Relaxed surfaces of W2N3Mo3Pd2 (P3m1)

Miller indices refer to the conventional cell with roughly a = 2.9 Å, c = 17.3 Å. A slab's termination, or an adsorbate's site, needn't be the most stable one. Unless it was free, the lattice is the bulk crystal's, which may come from another functional.

A (0001) slab (3 Mo, 3 N, 2 Pd and 2 W atoms), relaxed in r2SCAN with the first 4 atoms held:
10
Lattice="2.8604 0 0 -1.4302 2.4772 0 0 0 29.6626" pbc="T T F"
Mo 0 0 12.311
N 0 1.651 13.681
Mo 0 0 15.134
Mo 0 1.651 17.351
Pd 0 1.651 7.37
W 0 0 9.478
N 0 1.651 10.884
N 0 0 18.796
W 0 1.651 20.177
Pd 0 0 22.281
